Cs2AgRhH6 (P-3m1)

Cs2AgRhH6 was derived from Rb2AgRhH6 (P-3m1; itself a constructed crystal) by replacing Rb by Cs.

How was it computed?
We optimised the atoms and lattice with plane-wave HSE06 in our DFT code, keeping the symmetry. We then ran G0W0@HSE06 (VASP) on the result. For comparison we relaxed it with r2SCAN (our DFT code).

Computing times, on virtual CPUs of a shared AMD EPYC server
Method | k-points | One run
HSE06 (our DFT code) | 5×5×5 | 38 s on 2 CPUs
r2SCAN (our DFT code) | 5×5×5 | 25 s on 1 CPU
LAK (VASP) | 5×5×5 | not given
OFR2 (VASP) | 5×5×5 | not given
HISS (our DFT code) | 3×3×3 | 40 s on 1 CPU
G0W0@HSE06 (VASP) | 2×2×2 | not given
evGW0@r2SCAN (VASP) | 2×2×2 | not given
G0W0+BSE (VASP) | 5×5×5 | not given
PBEsol+DMFT (w2dynamics) | 6×6×6 | not given
One run is the wall time to compute the 10-atom cell from scratch, at fixed geometry with those k-points, plus any analysis of its bands, orbitals and charges, which differs between methods. Semilocal runs correct the energies, forces and stresses of HISS (our DFT code) for a coarse k-mesh, and a single run's time leaves them out. The time of a method with +BSE in its name includes its semilocal bands and screening, but not the run whose gap it borrows. DMFT's k-points and times are for primitive cells, which can have fewer atoms, and one run covers its bands and all the iterations of its loop.

The G0W0@HSE06 gap is rough, as its basis and k-mesh aren't fully converged.

What does the calculation predict?
Property | HSE06 | G0W0@HSE06 | r2SCAN
Band gap (eV) | 3.69 | 4.84 | 3.02
Formation energy (eV/atom) | −0.324 | n/a | −0.306
Volume per atom (Å³) | 18.53 | n/a | 18.05
Harmonic-mean hole mass (m_e) | n/a | n/a | 1.77

In HSE06 the gap is direct. The self-consistent evGW0@r2SCAN in the program VASP gives a band gap of 4.70 eV. The hybrid HISS in our DFT code disagrees on the harmonic-mean hole mass, giving 1.29 m_e. Dynamical mean-field theory (PBEsol+DMFT in w2dynamics; U = 4.5 eV and J = 0.67 eV on Rh d) describes the paramagnet at 600 K. Such results depend on U and J, and a gap is typically 0.6 eV off. The paramagnet is an insulator, whose states are 6% Rh d just below the gap and 18% just above. It has a gap of about 2.6 eV and no large unscreened d moment. Excitons were added by the Bethe-Salpeter equation (G0W0+BSE, in VASP), on r2SCAN bands moved rigidly to the gap of G0W0@HSE06. In tests, such excitons' binding energies lay 10 to 90% above those of published calculations. The ions are held still. In a polar crystal their screening weakens the real binding, at times severalfold if it is well under 1 eV. The equation's k-mesh and limited bands can put its refractive index 5% off, or 10% near the absorption edge. Too narrow a borrowed gap puts the excitons too low by as much, and an index too high. In G0W0+BSE, the lowest direct exciton's binding energy is 1.35 eV, the lowest bright exciton's energy is 3.87 eV and the mean refractive index at 589 nm is 1.97. The binding energy counts from the smallest direct gap, and that exciton is dark or weak.

What is known of its stability?
At 0 K, HSE06 finds no imaginary vibration at the zone centre, though PBEsol in our DFT code finds a vibration that is very soft or unstable.

Where are the atoms?
The crystal is trigonal (P-3m1). Its primitive cell in fractional coordinates:
a, b, c = 6.327, 6.327, 5.344 Å; α, β, γ = 90°, 90°, 120°
H 0.1254 0.8746 0.8228
H 0.8746 0.1254 0.1772
H 0.1254 0.2509 0.8228
H 0.8746 0.7491 0.1772
H 0.7491 0.8746 0.8228
H 0.2509 0.1254 0.1772
Cs 0.3333 0.6667 0.2397
Cs 0.6667 0.3333 0.7603
Rh 0 0 0
Ag 0 0 0.5